Relaxed crystal structures

Dy5Ga2Sn9 (Immm), relaxed in r2SCAN:
{"group": "Immm", "cell": {"a": 4.292, "b": 4.36, "c": 42.76}, "sites": [["Dy", "2a", 0, 0, 0], ["Dy", "4i", 0, 0, 0.3855], ["Dy", "4j", 0.5, 0, 0.308], ["Ga", "4j", 0.5, 0, 0.0587], ["Sn", "2c", 0.5, 0.5, 0], ["Sn", "4i", 0, 0, 0.1295], ["Sn", "4i", 0, 0, 0.2493], ["Sn", "4j", 0.5, 0, 0.1771], ["Sn", "4j", 0.5, 0, 0.4421]]}

GaSn7 (P-43m), relaxed in r2SCAN:
{"group": "P-43m", "cell": {"a": 6.453}, "sites": [["Ga", "1a", 0, 0, 0], ["Sn", "3c", 0, 0.5, 0.5], ["Sn", "4e", 0.2388, 0.2388, 0.2388]]}

GaSn9 (I-4), relaxed in r2SCAN:
{"group": "I-4", "cell": {"a": 10.266, "c": 6.465}, "sites": [["Ga", "2a", 0, 0, 0], ["Sn", "2c", 0, 0.5, 0.25], ["Sn", "8g", 0.1898, 0.096, 0.2354], ["Sn", "8g", 0.3998, 0.203, 0.0036]]}

DyGa (Cmcm), relaxed in r2SCAN:
{"group": "Cmcm", "cell": {"a": 4.314, "b": 10.822, "c": 4.05}, "sites": [["Dy", "4c", 0, 0.139, 0.25], ["Ga", "4c", 0, 0.4253, 0.25]]}

DyGaSn (Cmcm), relaxed in r2SCAN:
{"group": "Cmcm", "cell": {"a": 4.122, "b": 11.35, "c": 6.083}, "sites": [["Dy", "4c", 0, 0.3486, 0.25], ["Ga", "4a", 0, 0, 0], ["Sn", "4c", 0, 0.6328, 0.25]]}

DyGaSn (Cmcm), relaxed in r2SCAN:
{"group": "Cmcm", "cell": {"a": 4.364, "b": 15.776, "c": 4.171}, "sites": [["Dy", "4c", 0, 0.0918, 0.25], ["Ga", "4c", 0, 0.4517, 0.25], ["Sn", "4c", 0, 0.7441, 0.25]]}

DyGa2Sn14 (F-43m), relaxed in r2SCAN:
{"group": "F-43m", "cell": {"a": 13.122}, "sites": [["Dy", "4a", 0, 0, 0], ["Ga", "4c", 0.25, 0.25, 0.25], ["Ga", "4d", 0.75, 0.75, 0.75], ["Sn", "16e", 0.1332, 0.1332, 0.1332], ["Sn", "16e", 0.6323, 0.6323, 0.6323], ["Sn", "24f", 0.2563, 0, 0]]}

DyGaSn (P63/mmc), relaxed in r2SCAN:
{"group": "P6_3/mmc", "cell": {"a": 4.364, "c": 17.418}, "sites": [["Dy", "2a", 0, 0, 0], ["Dy", "2b", 0, 0, 0.25], ["Ga", "4f", "1/3", "2/3", 0.1538], ["Sn", "4f", "1/3", "2/3", 0.6075]]}

Dy3Ga2Sn3 (P-62m), relaxed in r2SCAN:
{"group": "P-62m", "cell": {"a": 7.286, "c": 4.239}, "sites": [["Dy", "3f", 0.6272, 0, 0], ["Sn", "3g", 0.2669, 0, 0.5], ["Ga", "2d", "1/3", "2/3", 0.5]]}

Dy3GaSn4 (P-6), relaxed in r2SCAN:
{"group": "P-6", "cell": {"a": 7.424, "c": 4.267}, "sites": [["Dy", "3j", 0.6246, 0.9924, 0], ["Sn", "3k", 0.2501, 0.9887, 0.5], ["Ga", "1d", "1/3", "2/3", 0.5], ["Sn", "1f", "2/3", "1/3", 0.5]]}

Dy6Ga3Sn7 (P-6), relaxed in r2SCAN:
{"group": "P-6", "cell": {"a": 7.354, "c": 8.507}, "sites": [["Dy", "6l", 0.6275, 0.9962, 0.2465], ["Ga", "1c", "1/3", "2/3", 0], ["Ga", "1e", "2/3", "1/3", 0], ["Sn", "3j", 0.2717, 0.0018, 0], ["Ga", "1d", "1/3", "2/3", 0.5], ["Sn", "1f", "2/3", "1/3", 0.5], ["Sn", "3k", 0.2478, 0.9867, 0.5]]}
